Relaxed surfaces of La3GaTe6 (Cmc21)

Miller indices refer to the conventional cell with roughly a = 12.5 Å, b = 15.3 Å, c = 7.5 Å. A slab's termination, or an adsorbate's site, needn't be the most stable one. Unless it was free, the lattice is the bulk crystal's, which may come from another functional.

A (110) slab (4 Ga, 12 La and 24 Te atoms), relaxed in r2SCAN+rVV10:
40
Lattice="7.4445 0 0 0 9.9036 0 0 0 33.7181" pbc="T T F"
Te 4.879 1.716 7.803
Te 5.156 6.296 8.418
Te 1.33 6.585 8.699
La 3.452 8.851 8.854
La 3.137 4.14 9.356
Te 1.374 1.362 9.813
Ga 6.191 1.443 10.014
La 6.764 6.455 11.086
Te 5.215 9.321 11.394
Te 5.368 3.417 11.63
Te 1.667 4.411 12.409
La 2.946 1.359 12.854
Te 1.467 8.373 12.854
Ga 2.716 6.327 13.954
Te 5.315 6.535 14.127
La 6.711 3.667 14.713
Te 5.194 0.887 15.004
Te 1.499 1.674 15.654
La 0.025 8.7 15.836
Te 1.439 5.761 16.176
Te 5.161 4.143 17.542
La 3.747 1.204 17.882
Te 5.221 8.23 18.064
Te 1.472 9.017 18.714
La 2.988 6.237 19.005
Te 1.593 3.369 19.591
Ga 6.438 3.577 19.764
Te 5.189 1.53 20.864
La 6.668 8.545 20.864
Te 5.39 5.492 21.309
Te 1.645 6.487 22.088
Te 1.493 0.582 22.324
La 3.042 3.448 22.632
Ga 2.469 8.461 23.704
Te 5.096 8.542 23.905
La 6.859 5.764 24.362
La 7.175 1.053 24.864
Te 5.052 3.319 25.02
Te 1.434 3.608 25.3
Te 1.156 8.187 25.916

A (021) slab (4 Ga, 12 La and 24 Te atoms), relaxed in r2SCAN+rVV10 with the first 13 atoms held:
40
Lattice="12.3895 0 0 -6.072 10.7996 0 0 0 26.3622" pbc="T T F"
Te 0.485 2.071 11.269
Te 4.75 9.362 11.269
Te 2.593 5.731 11.414
Ga -2.589 8.762 12.22
Te 7.894 0.275 13.165
Te 9.946 3.784 13.165
Te -0.435 7.502 13.198
La 11.081 0.765 13.553
Te 3.785 2.598 13.625
Te 5.908 6.227 13.625
Ga 3.503 5.198 13.879
Te -4.328 9.78 13.892
La 6.973 3.168 14.123
Te 2.288 1.082 7.753
Te 6.496 8.276 7.753
Te -1.987 3.544 8.255
Te 2.254 10.795 8.255
La -2.819 8.896 8.443
Te -0.043 7.273 8.575
La 11.671 0.42 8.792
Ga 8.358 2.358 9.109
La 3.357 2.528 10.309
La 5.759 6.634 10.309
Te 6.5 3.445 10.531
La -0.673 5.073 10.799
Te -3.513 6.811 10.775
La 1.565 8.9 10.799
Te -1.341 10.524 10.775
La -1.174 5.322 15.562
La 1.103 9.215 15.562
Te 2.063 6.041 15.88
Te 0.385 2.374 16.016
Te 4.437 9.301 16.016
La 3.313 0.583 16.204
La 7.433 7.626 16.204
Te 6.295 1.217 16.701
Te 8.342 4.716 16.701
Te -1.766 8.281 16.758
Ga 11.981 0.239 17.149
Te -4.675 9.982 18.517

A (221) slab (6 Ga, 18 La and 36 Te atoms), relaxed in r2SCAN+rVV10 with the first 20 atoms held:
60
Lattice="9.9036 0 0 2.0002 17.7696 0 0 0 27.2113" pbc="T T F"
Te 5.457 3.768 11.884
Te 11.053 16.94 11.894
Te 1.483 3.288 12.199
La 6.228 0.51 12.496
Ga 8.364 9.047 12.496
Te 10.421 7.421 12.673
La 8.536 4.655 12.952
Te 2.851 11.716 13.093
Te 6.447 7.327 13.239
La 10.733 14.14 13.51
La 3.368 8.663 13.62
Ga 3.54 3.783 13.758
Te 8.583 11.325 13.767
La 1.171 0.531 13.943
Te 7.765 15.438 14.005
La 5.676 12.808 14.076
Te 8.187 1.904 14.517
Te 3.717 15.22 14.534
Te 4.139 1.508 14.93
Te 3.321 5.866 15.328
Te 7.69 15.112 7.684
Te 10.968 10.507 7.794
Te 3.435 14.79 8.145
Te 0.607 1.202 8.274
Te 3.137 5.409 8.603
La 8.331 12.044 8.609
La 10.554 16.255 8.928
Ga 8.584 2.634 9.012
Te 6.466 1.177 9.148
Te 8.579 5.155 9.534
La 1.034 7.751 9.475
Ga 5.691 15.191 9.459
La 3.317 2.456 9.691
Te 7.864 9.039 9.857
La 2.949 12.08 9.888
La 5.657 6.555 10.159
Te 3.777 9.01 10.435
Te 10.117 13.51 10.507
Te 6.023 12.881 10.747
Te 5.415 17.31 11.1
Te 8.899 5.368 15.934
Te 5.464 9.991 15.893
Te 1.424 9.533 16.08
Ga 8.161 15.461 16.637
Te 10.285 13.824 16.783
La 6.182 6.806 16.932
La 8.537 10.958 16.982
Te 0.951 0.166 17.284
Te 6.416 13.555 17.292
La 8.573 2.578 17.596
La 3.366 14.728 17.576
La 1.096 6.802 17.831
Ga 3.466 9.997 17.769
La 3.613 2.002 18.004
Te 8.183 17.697 17.972
Te 5.921 4.038 18.537
Te 8.345 8.384 18.704
Te 1.238 3.843 19.031
Te 3.908 7.769 19.041
Te 3.119 12.078 19.193

A (111) slab (4 Ga, 12 La and 24 Te atoms), relaxed in r2SCAN+rVV10 with the first 15 atoms held:
40
Lattice="9.9036 0 0 2.0002 12.227 0 0 0 26.6485" pbc="T T F"
La 1.171 0.764 11.328
La 8.536 4.983 11.764
Ga 3.54 3.893 12.234
Te 8.187 1.869 12.326
Te 10.421 7.685 12.42
Te 4.139 1.358 12.584
Ga 8.364 9.277 12.793
Te 6.447 7.408 12.923
La 3.368 8.542 13.726
Te 2.851 11.596 14.244
Te 3.321 5.336 14.407
Te 8.583 11.003 14.75
Te 9.053 4.694 14.849
La 8.733 1.517 15.442
La 3.676 0.073 15.533
Te 3.218 7.246 7.836
La 3.184 4.178 8.305
Te 3.472 1.149 8.455
Te 8.632 6.541 8.915
Te 11 12.189 8.879
La 10.81 9.028 9.503
La 5.796 7.74 9.672
La 6.247 1.089 9.977
Te 5.493 4.502 10.438
Te 7.808 10.232 10.426
Te 1.4 4.012 10.773
Te 3.745 9.834 10.861
La 6.328 5.746 16.012
Te 5.559 8.964 16.248
Te 5.747 2.55 16.385
Te 1.488 8.466 16.415
Te 1.641 2.185 16.891
La 1.173 5.228 17.109
Ga 3.653 7.912 17.614
La 8.553 9.508 17.637
Ga 6.304 0.846 18.221
Te 10.565 12.016 18.333
Te 8.365 6.465 18.39
Te 4.099 5.688 18.616
Te 6.35 11.618 18.788
